Relaxed point defects in Cu2AgAsS4 (Pmn21)

Each is one defect in a periodic cell, named by the atoms that it adds and removes. Nearby atoms may have rearranged, and its site needn't be the most stable one. Unless it was free, the lattice is the bulk crystal's, which may come from another functional.

One S vacancy (Ag8As8Cu16S31, charge -2), relaxed in r2SCAN:
63
Lattice="7.7309 6.4298 -6.2666 7.7309 -6.4298 -6.2666 -7.7309 6.4298 -6.2666" pbc="T T T"
S 7.734 5.478 -16.247
Cu 5.848 4.299 -15.728
Cu 9.625 4.314 -15.725
S 7.732 1.427 -13.491
S 2.068 4.214 -13.38
S 5.632 4.298 -13.435
S 9.833 4.299 -13.433
S 2.037 10.735 -13.355
S 3.827 7.389 -13.188
S 3.859 1.049 -13.102
S 11.6 1.047 -13.109
Cu 5.786 2.153 -12.579
Cu 9.676 2.156 -12.573
Cu 1.975 8.6 -12.58
Cu 1.906 2.046 -12.502
As 3.822 5.246 -12.507
Ag 7.733 5.229 -12.494
Ag -0.002 11.917 -12.452
S 3.838 -1.36 -10.348
S 11.636 -1.359 -10.347
S -1.716 2.102 -10.275
S 1.72 2.103 -10.271
S 5.955 2.218 -10.285
S 9.508 2.226 -10.279
S 3.825 5.049 -10.266
S -1.788 8.604 -10.289
S 1.788 8.615 -10.287
S 0.008 5.442 -10.056
S 7.732 -0.953 -9.966
S 7.734 5.458 -10.028
Ag 3.839 1.01 -9.458
Ag 11.624 1.014 -9.457
As 0.003 7.573 -9.465
Cu 5.767 -2.039 -9.388
Cu 9.704 -2.03 -9.394
As 7.733 1.205 -9.423
Cu -1.849 4.191 -9.41
Cu 1.87 4.194 -9.407
Cu 5.786 4.337 -9.364
Cu 9.684 4.352 -9.35
Ag -3.874 7.406 -9.323
Ag 3.868 7.408 -9.332
As 0.001 1.145 -9.136
S 7.731 -5.043 -7.181
S 7.733 1.401 -7.202
S -1.71 4 -7.187
S 1.738 4.014 -7.181
S 5.664 -2.215 -7.108
S 5.693 4.302 -7.097
S 3.905 0.962 -6.922
As -3.729 5.226 -6.358
As 3.74 5.229 -6.355
Ag 7.732 -0.946 -6.284
Cu 5.759 2.17 -6.316
Cu 5.823 -4.385 -6.24
As 3.91 -1.181 -6.236
Ag 0 5.589 -6.179
Cu -2.259 2.16 -6.119
Cu 2.27 2.168 -6.111
S 3.918 -1.385 -3.995
S -1.789 2.239 -3.951
S 1.791 2.243 -3.946
As 0.001 1.175 -3.144

One Ag vacancy (Ag7As8Cu16S32, charge -1), loosely relaxed in r2SCAN:
63
Lattice="7.7309 6.4298 -6.2666 7.7309 -6.4298 -6.2666 -7.7309 6.4298 -6.2666" pbc="T T T"
S 7.733 5.46 -16.255
Cu 5.803 4.331 -15.67
Cu 9.663 4.333 -15.671
Ag 3.864 7.393 -15.639
S 7.729 1.194 -13.428
S 2.086 4.232 -13.408
S 5.652 4.203 -13.39
S 9.811 4.206 -13.391
S 2.063 10.663 -13.383
S 3.86 0.962 -13.123
S 11.597 0.97 -13.12
S 3.891 7.414 -13.121
As 3.872 5.257 -12.555
Cu 1.941 2.095 -12.529
Cu 5.836 2.074 -12.55
Cu 9.611 2.085 -12.543
Ag 7.731 5.441 -12.52
Ag 0 5.458 -12.497
Cu 1.942 8.524 -12.532
Ag 0 11.887 -12.497
S 3.872 -1.389 -10.346
S 11.595 -1.387 -10.345
S 5.958 2.194 -10.26
S 9.506 2.196 -10.256
S 3.863 5.056 -10.326
S 7.732 -0.959 -10.178
S -1.78 2.211 -10.248
S 1.784 2.213 -10.246
S -1.768 8.621 -10.246
S 1.771 8.622 -10.245
S 0 5.44 -10.003
S 7.731 5.456 -10.008
As 7.733 1.103 -9.456
Cu 5.86 -2.047 -9.421
Cu 9.606 -2.046 -9.424
Ag 3.869 0.961 -9.374
As 0.003 1.18 -9.415
Cu 5.807 4.321 -9.395
Cu 9.654 4.326 -9.396
Ag -3.869 7.415 -9.367
Ag 3.871 7.416 -9.364
As 0.002 7.572 -9.361
Cu -1.933 4.341 -9.347
Cu 1.934 4.346 -9.343
S 7.732 -5.05 -7.202
S 0.002 1.38 -7.188
S 7.733 1.366 -7.218
S 5.648 -2.197 -7.139
S 5.667 4.231 -7.115
S -2.015 4.317 -7.079
S 2.023 4.317 -7.076
S 3.842 0.986 -6.855
Cu 5.788 -4.336 -6.266
As 3.862 -1.171 -6.29
Cu 5.793 2.092 -6.266
Cu -1.925 2.189 -6.276
Cu 1.93 2.19 -6.275
As -3.84 5.235 -6.311
As 3.846 5.243 -6.311
S 3.871 -1.374 -4.061
S -1.78 2.217 -3.987
S 1.782 2.217 -3.986
As 0.002 1.176 -3.165

One Cu vacancy (Ag8As8Cu15S32, charge -1), relaxed in r2SCAN:
63
Lattice="7.7309 6.4298 -6.2666 7.7309 -6.4298 -6.2666 -7.7309 6.4298 -6.2666" pbc="T T T"
S 7.732 5.461 -16.269
Cu 5.812 4.331 -15.661
Cu 9.669 4.34 -15.671
Ag 3.865 7.403 -15.631
S 7.732 1.387 -13.467
S 2.122 4.176 -13.378
S 5.653 4.233 -13.385
S 9.826 4.232 -13.391
S 2.097 10.67 -13.378
S 3.832 0.96 -13.074
S 11.609 0.978 -13.125
S 3.875 7.407 -13.125
Cu 5.766 2.075 -12.551
As 3.834 5.245 -12.581
Cu 9.677 2.095 -12.529
Ag 0.082 5.415 -12.522
Ag 7.725 5.434 -12.485
Cu 1.946 8.528 -12.538
Ag 0.001 12.002 -12.526
S 3.889 -1.373 -10.333
S 11.599 -1.38 -10.328
S -1.798 2.19 -10.261
S 1.714 2.177 -10.323
S 5.936 2.196 -10.256
S 9.505 2.204 -10.253
S 3.847 5.071 -10.342
S 1.772 8.637 -10.259
S -1.798 8.618 -10.25
S 7.743 -0.976 -10.003
S 0.019 5.447 -9.998
S 7.724 5.458 -9.979
Cu 5.819 -2.102 -9.387
Cu 9.672 -2.1 -9.367
Ag 3.772 1.007 -9.409
As 0.014 1.186 -9.417
As 7.72 1.169 -9.422
Cu 1.938 4.248 -9.407
Cu -1.919 4.331 -9.411
Cu 5.779 4.332 -9.403
Cu 9.669 4.337 -9.39
Ag 3.856 7.41 -9.372
As -0.004 7.591 -9.429
Ag -3.903 7.428 -9.298
S 7.823 -4.955 -7.223
S -0.002 1.354 -7.181
S 7.731 1.363 -7.194
S 5.662 -2.203 -7.107
S -2.073 4.21 -7.131
S 2.091 4.227 -7.126
S 5.668 4.243 -7.116
S 3.867 0.979 -6.883
Cu 5.85 -4.379 -6.29
As 3.88 -1.162 -6.289
Cu -1.933 2.089 -6.259
Cu 1.936 2.097 -6.262
Cu 5.791 2.096 -6.262
As -3.836 5.287 -6.298
As 3.873 5.26 -6.285
Ag -0.012 5.456 -6.251
S 3.87 -1.346 -4.061
S -1.796 2.201 -3.991
S 1.758 2.198 -3.994
As -0.022 1.177 -3.113

One As vacancy (Ag8As7Cu16S32, charge -3), relaxed in r2SCAN:
63
Lattice="7.7309 6.4298 -6.2666 7.7309 -6.4298 -6.2666 -7.7309 6.4298 -6.2666" pbc="T T T"
S 7.731 5.313 -16.15
Cu 5.777 4.236 -15.669
Cu 9.684 4.241 -15.671
Ag 5.9 7.006 -15.18
S 7.734 1.403 -13.457
S 5.626 4.186 -13.371
S 9.841 4.189 -13.371
S 2.047 4.286 -13.447
S 2.085 10.684 -13.414
S 3.948 7.351 -13.275
S 3.804 1.045 -13.085
S 11.665 1.046 -13.082
Ag 7.718 5.67 -12.68
Cu 1.865 2.153 -12.562
As 3.852 5.25 -12.571
Cu 2.041 8.504 -12.639
Cu 5.801 2.084 -12.455
Cu 9.667 2.087 -12.456
Ag 0.004 5.512 -12.467
Ag 0.005 11.776 -12.307
S -1.076 2.466 -10.455
S 1.094 2.47 -10.454
S 3.833 -1.206 -10.322
S 11.635 -1.208 -10.319
S 3.856 5.011 -10.322
S -1.851 8.568 -10.34
S 1.857 8.571 -10.339
S 5.896 2.123 -10.199
S 9.57 2.125 -10.199
S 7.734 5.442 -10.097
S 7.733 -0.964 -10.033
S 0.005 5.57 -9.952
Cu 5.745 -2.038 -9.45
Cu 9.719 -2.039 -9.453
As 7.734 1.191 -9.463
As 0.003 7.693 -9.455
Cu -1.888 4.317 -9.404
Cu 1.907 4.331 -9.406
Cu 5.841 4.285 -9.435
Cu 9.627 4.289 -9.437
Ag -3.858 7.328 -9.317
Ag 3.857 7.332 -9.313
Ag 1.835 0.574 -8.914
S 7.736 -5.206 -7.258
S 5.69 -2.144 -7.177
S 7.735 1.415 -7.235
S 0.007 1.578 -7.166
S -2.112 4.206 -7.117
S 2.119 4.207 -7.114
S 5.654 4.253 -7.144
S 3.789 0.919 -7.007
Cu 5.695 2.067 -6.374
Cu 5.876 -4.278 -6.294
As 3.884 -1.183 -6.302
As -3.88 5.298 -6.267
As 3.889 5.297 -6.265
Ag 0 5.43 -6.301
Cu -1.933 2.101 -6.181
Cu 1.945 2.1 -6.178
S 3.889 -1.427 -4.054
S -1.83 2.227 -3.921
S 1.835 2.224 -3.918
As 0.002 1.156 -3.186

One As vacancy (Ag8As7Cu16S32, charge -1, atomic moments summing to 1.7 μB), loosely relaxed in r2SCAN:
63
Lattice="7.7309 6.4298 -6.2666 7.7309 -6.4298 -6.2666 -7.7309 6.4298 -6.2666" pbc="T T T"
S 7.734 5.25 -16.208
Cu 5.726 4.262 -15.701
Cu 9.741 4.261 -15.7
Ag 6.135 6.945 -15.025
S 7.734 1.406 -13.458
S 2.059 4.249 -13.433
S 5.628 4.205 -13.377
S 9.842 4.204 -13.377
S 2.077 10.699 -13.41
S 3.879 7.345 -13.297
S 3.816 1.024 -13.107
S 11.651 1.026 -13.108
Ag 7.735 5.649 -12.665
As 3.839 5.25 -12.565
Cu 2.014 8.535 -12.626
Cu 1.887 2.127 -12.526
Cu 5.796 2.088 -12.469
Cu 9.67 2.089 -12.467
Ag 0.006 5.515 -12.519
Ag 0.004 11.854 -12.365
S -1.067 2.431 -10.442
S 1.076 2.432 -10.442
S 3.86 -1.166 -10.319
S 11.606 -1.166 -10.319
S 3.844 5.003 -10.333
S -1.834 8.596 -10.331
S 1.84 8.595 -10.332
S 5.907 2.131 -10.208
S 9.561 2.132 -10.207
S 7.732 5.436 -10.079
S 7.732 -0.965 -10.018
S 0.002 5.565 -9.989
As 7.734 1.194 -9.461
Cu 5.75 -2.051 -9.445
Cu 9.714 -2.049 -9.447
Cu -1.871 4.303 -9.425
Cu 1.879 4.306 -9.428
Cu 5.832 4.284 -9.436
Cu 9.633 4.288 -9.439
As 0.003 7.684 -9.438
Ag -3.865 7.344 -9.345
Ag 3.869 7.34 -9.346
Ag 1.606 0.514 -8.759
S 7.733 -5.161 -7.271
S 5.679 -2.179 -7.164
S 7.737 1.42 -7.234
S -2.115 4.236 -7.136
S 2.122 4.238 -7.137
S 5.661 4.269 -7.141
S 3.861 0.917 -7.028
S 0.005 1.637 -7.03
Cu 5.731 2.104 -6.359
Cu 5.846 -4.303 -6.257
As 3.899 -1.18 -6.297
As -3.882 5.294 -6.267
As 3.889 5.295 -6.266
Ag 0.002 5.437 -6.27
Cu -2.045 2.06 -6.227
Cu 2.054 2.065 -6.225
S 3.894 -1.426 -4.064
S -1.827 2.226 -3.938
S 1.831 2.226 -3.938
As 0.002 1.152 -3.205

One As vacancy (Ag8As7Cu16S32, charge -2, atomic moments summing to 0.8 μB), relaxed in r2SCAN:
63
Lattice="7.7309 6.4298 -6.2666 7.7309 -6.4298 -6.2666 -7.7309 6.4298 -6.2666" pbc="T T T"
S 7.732 5.276 -16.168
Cu 5.733 4.279 -15.703
Cu 9.733 4.281 -15.703
Ag 6.054 6.989 -15.089
S 7.733 1.427 -13.457
S 5.609 4.187 -13.378
S 9.857 4.193 -13.377
S 2.051 4.263 -13.439
S 2.076 10.696 -13.393
S 3.891 7.345 -13.299
S 3.816 1.023 -13.1
S 11.65 1.024 -13.102
As 3.839 5.251 -12.572
Ag 7.726 5.518 -12.589
Cu 2.024 8.527 -12.628
Cu 1.887 2.131 -12.541
Cu 5.789 2.084 -12.461
Cu 9.676 2.085 -12.464
Ag -0.001 5.503 -12.487
Ag 0 11.91 -12.321
S -1.079 2.439 -10.451
S 1.097 2.448 -10.448
S 3.868 -1.173 -10.319
S 11.596 -1.176 -10.322
S 3.852 5.034 -10.33
S -1.841 8.612 -10.324
S 1.84 8.614 -10.331
S 5.885 2.122 -10.201
S 9.576 2.121 -10.205
S 7.731 -0.956 -10.032
S 7.739 5.414 -10.022
S 0.002 5.582 -9.97
As 7.732 1.198 -9.469
Cu -1.879 4.305 -9.453
Cu 1.894 4.329 -9.456
Cu 5.75 -2.05 -9.444
Cu 9.712 -2.049 -9.447
Cu 5.819 4.266 -9.432
Cu 9.67 4.257 -9.419
As 0.002 7.7 -9.438
Ag -3.876 7.372 -9.339
Ag 3.859 7.37 -9.341
Ag 1.679 0.56 -8.818
S 7.733 -5.142 -7.277
S 5.68 -2.166 -7.169
S 7.742 1.406 -7.241
S -2.109 4.218 -7.145
S 2.115 4.226 -7.148
S 5.661 4.268 -7.131
S 3.858 0.922 -7.021
S 0.004 1.475 -7.021
Cu 5.847 -4.302 -6.272
As 3.897 -1.173 -6.301
Cu 5.752 2.108 -6.347
As -3.871 5.286 -6.268
As 3.879 5.285 -6.271
Ag 0.004 5.445 -6.296
Cu -2.005 2.05 -6.234
Cu 2.015 2.052 -6.242
S 3.895 -1.397 -4.057
S -1.826 2.226 -3.955
S 1.822 2.228 -3.962
As 0 1.149 -3.208

One As vacancy (Ag8As7Cu16S32, charge -4, atomic moments summing to 0.8 μB), loosely relaxed in r2SCAN:
63
Lattice="7.7309 6.4298 -6.2666 7.7309 -6.4298 -6.2666 -7.7309 6.4298 -6.2666" pbc="T T T"
S 7.723 5.477 -15.894
Cu 5.951 4.183 -15.819
Cu 9.505 4.2 -15.829
Ag 4.083 7.487 -15.69
S 5.657 4.3 -13.473
S 9.81 4.306 -13.477
S 7.731 1.307 -13.431
S 2.05 4.28 -13.427
S 2.044 10.739 -13.369
S 3.867 1.088 -13.078
S 11.592 1.086 -13.078
S 3.895 7.377 -13.122
Ag 7.733 5.929 -12.823
Cu 1.975 8.551 -12.6
Cu 1.904 2.163 -12.472
Cu 5.838 2.214 -12.54
Cu 9.622 2.222 -12.544
As 3.861 5.224 -12.524
Ag 0.001 5.437 -12.396
Ag 0.028 11.788 -12.061
S 3.828 -1.361 -10.362
S 11.64 -1.362 -10.358
S -1.63 2.141 -10.303
S 1.634 2.146 -10.297
S -1.828 8.506 -10.321
S 1.831 8.517 -10.319
S 5.919 2.207 -10.234
S 9.548 2.2 -10.239
S 3.838 5.099 -10.234
S 7.737 5.447 -10.152
S 7.732 -0.964 -10.041
S 0.003 5.334 -9.897
Cu 5.787 -2.067 -9.447
Cu 9.676 -2.064 -9.449
Ag 3.657 1.059 -9.426
As 7.733 1.187 -9.448
Cu -1.94 4.126 -9.412
Cu 1.951 4.136 -9.419
Cu 5.82 4.376 -9.382
Cu 9.655 4.368 -9.391
As 0.004 7.521 -9.446
Ag -3.904 7.432 -9.278
Ag 3.896 7.431 -9.28
S 0 1.806 -7.423
S 5.682 -2.148 -7.158
S 7.734 1.37 -7.213
S 7.733 -5.14 -7.112
S -2.063 4.024 -7.07
S 2.092 4.038 -7.074
S 5.706 4.315 -7.093
S 3.84 0.951 -6.857
As 3.876 -1.201 -6.255
Cu 5.761 2.122 -6.334
As -3.804 5.291 -6.325
Ag 0.009 5.346 -6.328
As 3.824 5.292 -6.321
Cu 5.83 -4.273 -6.211
Cu -1.805 1.879 -6.193
Cu 1.809 1.89 -6.199
S 3.908 -1.333 -3.966
S -1.766 2.187 -3.926
S 1.766 2.189 -3.929
As 0.002 1.112 -3.076

One interstitial S atom (Ag8As8Cu16S33, charge -2), loosely relaxed in r2SCAN:
65
Lattice="7.7309 6.4298 -6.2666 7.7309 -6.4298 -6.2666 -7.7309 6.4298 -6.2666" pbc="T T T"
S 7.661 5.294 -16.283
Cu 5.706 4.235 -15.763
Cu 9.691 4.24 -15.693
S 2.142 4.315 -13.474
S 5.534 4.288 -13.486
S 3.869 7.503 -13.48
S 7.67 1.421 -13.427
S 9.777 4.232 -13.414
S 2.082 10.716 -13.369
S 3.875 1.03 -13.081
S 11.585 1.096 -12.972
Cu 1.959 2.212 -12.587
Ag 7.592 5.317 -12.556
Cu 2.033 8.542 -12.641
Cu 9.594 2.109 -12.521
Cu 5.763 2.25 -12.46
Ag 0.057 5.347 -12.54
As 3.856 5.47 -12.458
S 11.571 -1.596 -10.613
S 1.704 8.61 -10.377
S 3.843 -1.275 -10.316
S 1.567 1.947 -10.311
S -1.877 2.114 -10.254
S 9.548 2.178 -10.248
S 6 2.258 -10.181
S -1.823 8.457 -10.187
S 3.573 3.977 -10.121
S 7.956 5.456 -10.081
S 7.686 -0.981 -9.998
S -0.038 5.372 -10.045
Ag 11.526 0.648 -9.667
Cu 9.675 -1.993 -9.478
Cu 5.738 -2.151 -9.44
As -0.161 0.982 -9.41
As 7.749 1.163 -9.43
Cu -1.924 4.232 -9.393
Cu 9.781 4.257 -9.358
As -0.013 7.513 -9.387
Ag 3.852 1.098 -9.319
Cu 1.532 3.996 -9.239
S 4.455 5.501 -9.192
Ag 3.765 7.974 -9.19
Cu 6.438 4.369 -8.917
S 7.749 -5.017 -7.232
S 5.651 -2.196 -7.158
S -0.058 1.273 -7.192
S 7.807 1.283 -7.195
S 1.901 4.098 -7.055
S -2.04 4.296 -7.122
S 3.852 0.919 -6.835
S 5.87 3.934 -6.815
As 3.911 5.176 -6.692
Cu -2.01 2.121 -6.377
Cu 5.847 -4.313 -6.264
As 3.85 -1.227 -6.303
Cu 1.908 1.977 -6.254
As -3.845 5.297 -6.293
Ag 7.717 5.543 -6.285
Cu 5.858 1.771 -6.166
Ag 0.036 5.547 -6.212
S 3.918 -1.38 -4.071
S -1.788 2.207 -4.107
S 1.741 2.236 -3.995
As -0.007 1.168 -3.2
Ag 3.722 0.964 -3.055

One interstitial S atom (Ag8As8Cu16S33, charge -1, atomic moments summing to 0.8 μB), loosely relaxed in r2SCAN:
65
Lattice="7.7309 6.4298 -6.2666 7.7309 -6.4298 -6.2666 -7.7309 6.4298 -6.2666" pbc="T T T"
S 7.732 5.322 -16.292
Cu 5.782 4.232 -15.88
Cu 9.693 4.207 -15.687
S 5.583 4.205 -13.592
S 2.097 4.226 -13.532
S 7.695 1.357 -13.438
S 9.768 4.236 -13.41
S 3.862 7.483 -13.353
S 2.095 10.653 -13.375
S 3.882 0.983 -13.098
S 11.566 1.132 -12.86
As 3.862 5.323 -12.654
Cu 1.959 2.135 -12.553
Cu 1.975 8.5 -12.593
Cu 9.573 2.141 -12.505
Cu 5.793 2.201 -12.503
Ag 0.046 5.335 -12.541
Ag 7.57 5.305 -12.544
Ag 0.071 11.969 -12.544
S 11.562 -1.515 -10.532
S 3.843 -1.343 -10.335
S 1.682 2.015 -10.257
S 3.438 4.406 -10.326
S 1.725 8.547 -10.326
S -1.815 2.103 -10.243
S 9.476 2.176 -10.232
S 5.943 2.315 -10.205
S -1.834 8.462 -10.202
S 7.936 5.445 -10.068
S 7.646 -0.953 -10.008
S -0.1 5.38 -10.045
Ag 11.518 0.768 -9.575
Cu 9.609 -2.038 -9.534
Cu 5.74 -2.159 -9.425
As -0.074 1.01 -9.41
Ag 3.919 1.008 -9.369
As 7.68 1.18 -9.413
Cu -1.957 4.218 -9.394
Cu 9.766 4.258 -9.361
As -0.036 7.506 -9.396
Cu 1.544 4.092 -9.218
S 4.485 5.584 -9.174
Ag 3.815 8.088 -9.06
Cu 6.369 4.354 -8.925
S 7.743 -5.028 -7.234
S 5.64 -2.202 -7.152
S -0.027 1.259 -7.193
S 7.768 1.267 -7.187
S 1.942 4.123 -7.059
S -2.064 4.241 -7.13
S 3.848 0.922 -6.867
S 5.904 3.97 -6.779
As 3.926 5.218 -6.566
Cu -1.968 2.096 -6.359
Cu 5.85 -4.316 -6.262
As 3.843 -1.219 -6.302
Cu 1.923 1.994 -6.278
As -3.853 5.259 -6.296
Cu 5.821 1.793 -6.181
Ag -0.012 5.478 -6.219
S 3.899 -1.392 -4.075
S -1.76 2.197 -4.086
S 1.768 2.214 -4.018
As 0.019 1.161 -3.205
Ag 3.734 0.94 -3.06

One interstitial Ag atom (Ag9As8Cu16S32, charge +1), loosely relaxed in r2SCAN:
65
Lattice="7.7309 6.4298 -6.2666 7.7309 -6.4298 -6.2666 -7.7309 6.4298 -6.2666" pbc="T T T"
S 7.723 5.42 -16.264
Cu 5.785 4.348 -15.659
Cu 9.656 4.33 -15.668
Ag 3.875 7.381 -15.632
S 2.175 4.191 -13.453
S 7.789 1.386 -13.436
S 5.696 4.243 -13.388
S 9.777 4.247 -13.394
S 2.125 10.665 -13.374
S 4 0.937 -13.153
S 11.63 0.996 -13.136
S 3.916 7.382 -13.139
As 3.896 5.236 -12.564
Cu 2.077 1.875 -12.533
Cu 5.868 2.131 -12.523
Cu 9.722 2.125 -12.525
Ag 7.725 5.465 -12.474
Cu 2.063 8.521 -12.504
Ag 0.026 11.866 -12.504
Ag 0.322 3.646 -11.747
S 3.868 -1.393 -10.328
S 11.591 -1.37 -10.346
S 5.988 2.235 -10.269
S 9.556 2.209 -10.257
S 3.845 5.035 -10.341
S 1.87 2.071 -10.193
S -1.744 2.178 -10.242
S 1.822 8.625 -10.247
S -1.759 8.662 -10.245
S 7.731 -0.963 -9.967
S 7.726 5.438 -9.984
S -0.06 5.492 -9.939
Cu 5.819 -2.095 -9.412
Cu 9.639 -2.095 -9.437
As 0.027 1.102 -9.369
As 7.768 1.198 -9.442
Cu 1.902 4.291 -9.436
Cu 5.779 4.346 -9.387
Cu 9.653 4.326 -9.377
Ag -3.837 7.436 -9.39
Ag 3.901 7.372 -9.373
As 0.029 7.665 -9.384
Ag 4.069 0.901 -9.33
Cu -2.005 4.281 -9.347
S 7.782 -5.087 -7.221
S 0.036 1.374 -7.168
S 7.808 1.629 -7.248
S 5.592 -2.187 -7.142
S -2.048 4.185 -7.086
S 5.648 4.247 -7.118
S 2.086 4.266 -7.138
S 3.865 0.988 -6.852
Cu 5.849 -4.325 -6.259
As 3.8 -1.165 -6.269
Cu 1.969 2.144 -6.277
Cu 5.784 2.114 -6.258
As -3.818 5.239 -6.28
As 3.874 5.284 -6.295
Cu -1.911 2.054 -6.227
Ag 0.004 5.454 -6.215
Ag 7.033 -0.367 -6.124
S 3.843 -1.361 -4.043
S -1.764 2.196 -3.966
S 1.807 2.202 -4.005
As 0.03 1.154 -3.188

One interstitial Cu atom (Ag8As8Cu17S32, charge +1), relaxed in r2SCAN:
65
Lattice="7.7309 6.4298 -6.2666 7.7309 -6.4298 -6.2666 -7.7309 6.4298 -6.2666" pbc="T T T"
S 7.726 5.439 -16.28
Cu 5.797 4.334 -15.665
Cu 9.644 4.33 -15.665
Ag 3.864 7.363 -15.644
S 7.762 1.39 -13.482
S 2.125 4.235 -13.396
S 5.685 4.236 -13.395
S 9.771 4.232 -13.392
S 2.095 10.672 -13.386
S 3.949 0.957 -13.158
S 11.609 0.974 -13.122
S 3.907 7.402 -13.143
Cu 2.018 1.945 -12.593
Cu 5.838 2.111 -12.535
Cu 9.692 2.096 -12.533
As 3.918 5.267 -12.546
Ag 7.724 5.489 -12.502
Cu 2.037 8.532 -12.526
Ag -0.004 11.897 -12.526
Cu 0.989 3.942 -11.472
S 3.844 -1.383 -10.337
S 11.578 -1.412 -10.318
S 1.787 2.14 -10.26
S -1.794 2.178 -10.259
S 5.98 2.229 -10.271
S 9.541 2.198 -10.26
S 3.915 5.043 -10.31
S -1.771 8.629 -10.253
S 1.806 8.627 -10.267
S 7.697 -0.974 -9.978
S -0.021 5.373 -9.975
S 7.743 5.449 -10
Cu 5.777 -2.11 -9.412
Cu 9.587 -2.099 -9.421
Ag 4.032 0.914 -9.353
As -0.03 1.134 -9.402
As 7.753 1.182 -9.443
Cu -1.985 4.287 -9.378
Cu 5.846 4.339 -9.355
Cu 9.663 4.326 -9.387
Ag -3.851 7.407 -9.4
Ag 3.856 7.389 -9.363
As 0.024 7.62 -9.432
Cu 2.034 4.404 -9.27
S 7.742 -5.043 -7.213
S 0.015 1.398 -7.192
S 7.787 1.533 -7.227
S 5.588 -2.232 -7.147
S -2.073 4.217 -7.11
S 5.642 4.216 -7.097
S 2.068 4.251 -7.056
S 3.862 0.974 -6.869
Cu 5.814 -4.344 -6.255
As 3.816 -1.182 -6.295
Cu 1.955 2.096 -6.258
As -3.851 5.251 -6.293
As 3.878 5.266 -6.266
Ag 7.213 -0.605 -6.204
Cu -1.922 2.088 -6.249
Cu 5.804 2.054 -6.248
Ag -0.034 5.49 -6.229
S 3.849 -1.372 -4.068
S -1.784 2.19 -3.984
S 1.79 2.195 -3.986
As 0.007 1.161 -3.169

One interstitial As atom (Ag8As9Cu16S32, charge +3), loosely relaxed in r2SCAN:
65
Lattice="7.7309 6.4298 -6.2666 7.7309 -6.4298 -6.2666 -7.7309 6.4298 -6.2666" pbc="T T T"
S 7.711 5.398 -16.245
Cu 9.646 4.331 -15.664
Cu 5.749 4.376 -15.648
Ag 3.83 7.345 -15.617
S 7.795 1.422 -13.414
S 2.124 4.165 -13.417
S 5.647 4.243 -13.378
S 9.762 4.231 -13.392
S 2.12 10.666 -13.393
S 4.009 0.942 -13.176
S 11.694 1.002 -13.083
S 3.921 7.426 -13.124
Cu 2.092 1.929 -12.594
Cu 5.864 2.138 -12.508
Cu 9.761 2.097 -12.531
As 3.952 5.319 -12.482
Ag 7.726 5.432 -12.479
Cu 2.051 8.535 -12.513
Ag 0.002 11.718 -12.47
As 0.515 3.601 -11.763
S 3.84 -1.372 -10.338
S 11.539 -1.393 -10.34
S 9.57 2.214 -10.256
S 6.005 2.271 -10.254
S 3.864 5.1 -10.288
S 1.922 2.045 -10.238
S -1.754 2.177 -10.202
S 1.836 8.642 -10.247
S -1.755 8.689 -10.222
S 7.69 -0.933 -10
S 7.717 5.426 -9.995
S -0.07 5.542 -9.959
Cu 1.829 4.282 -9.58
Cu 9.541 -2.106 -9.466
Cu 5.796 -2.078 -9.44
As 7.78 1.219 -9.437
Cu -1.966 4.307 -9.37
Cu 9.659 4.334 -9.397
Ag -3.829 7.421 -9.413
As 0.044 7.742 -9.352
Ag 4.195 0.85 -9.288
As -0.018 1.063 -9.347
Cu 5.776 4.357 -9.333
Ag 3.905 7.45 -9.307
S 7.797 -5.248 -7.237
S 5.56 -2.208 -7.174
S 0.033 1.363 -7.162
S 7.796 1.583 -7.221
S 2.064 4.273 -7.198
S -2.054 4.224 -7.098
S 5.616 4.207 -7.084
S 3.851 0.984 -6.845
As 3.774 -1.174 -6.269
Cu 1.945 2.174 -6.283
As -3.839 5.242 -6.29
As 3.852 5.274 -6.298
Ag 0.024 5.471 -6.254
Cu 5.982 -4.286 -6.223
Ag 7.031 -0.468 -6.159
Cu -1.896 2.124 -6.237
Cu 5.775 2.067 -6.23
S 3.853 -1.37 -4.056
S -1.763 2.211 -3.972
S 1.812 2.187 -3.998
As 0.023 1.135 -3.224

One interstitial As atom (Ag8As9Cu16S32, charge +1), loosely relaxed in r2SCAN:
65
Lattice="7.7309 6.4298 -6.2666 7.7309 -6.4298 -6.2666 -7.7309 6.4298 -6.2666" pbc="T T T"
S 7.643 5.408 -16.272
Cu 5.743 4.292 -15.644
Cu 9.574 4.384 -15.62
S 2.083 4.285 -13.456
S 7.732 1.379 -13.449
S 5.611 4.227 -13.376
S 9.797 4.225 -13.37
S 2.03 10.669 -13.398
S 3.993 0.891 -13.271
S 11.569 0.943 -13.111
S 3.835 7.427 -13.133
Cu 2.138 1.988 -12.649
As 3.852 5.305 -12.551
Cu 5.81 2.105 -12.527
Cu 9.669 2.097 -12.54
Ag 7.698 5.395 -12.49
Cu 1.895 8.555 -12.544
As 0.708 2.761 -10.82
S 2.827 2.381 -10.476
S 3.81 -1.542 -10.37
S 11.553 -1.52 -10.395
S 5.951 2.214 -10.261
S 9.488 2.208 -10.266
S 3.968 5.375 -10.309
S -1.818 8.604 -10.264
S 1.702 8.687 -10.277
S -2.172 2.061 -10.153
S 7.664 -0.944 -10.042
S 7.723 5.434 -9.995
S -0.003 5.481 -9.976
Cu 9.567 -2.033 -9.453
Cu 2.046 4.365 -9.521
As 7.723 1.195 -9.431
Cu -1.938 4.233 -9.406
Cu 5.765 4.327 -9.414
Cu 9.655 4.331 -9.395
As -0.029 7.642 -9.397
Cu 5.772 -2.05 -9.34
Ag 11.287 0.725 -9.327
As -0.328 1.084 -9.337
Ag 3.794 7.681 -9.302
Ag 4.18 0.601 -9.25
S 7.767 -5.045 -7.231
S 7.716 1.352 -7.205
S 2.062 4.2 -7.19
S 5.63 -2.258 -7.077
S -0.058 1.321 -7.144
S -2.099 4.177 -7.124
S 5.634 4.201 -7.145
S 3.862 0.944 -6.838
As 3.856 -1.202 -6.264
Ag 7.705 -0.992 -6.26
Cu 1.918 2.086 -6.304
Cu 5.794 2.091 -6.27
As -3.883 5.202 -6.322
As 3.844 5.218 -6.334
Ag -0.019 5.428 -6.291
Cu 5.784 -4.435 -6.161
Cu -1.963 2.08 -6.211
Ag 7.659 5.492 -6.237
S 3.861 -1.383 -4.055
S -1.777 2.242 -3.965
S 1.734 2.224 -4.029
Ag 3.782 0.999 -3.236
As -0.014 1.149 -3.196
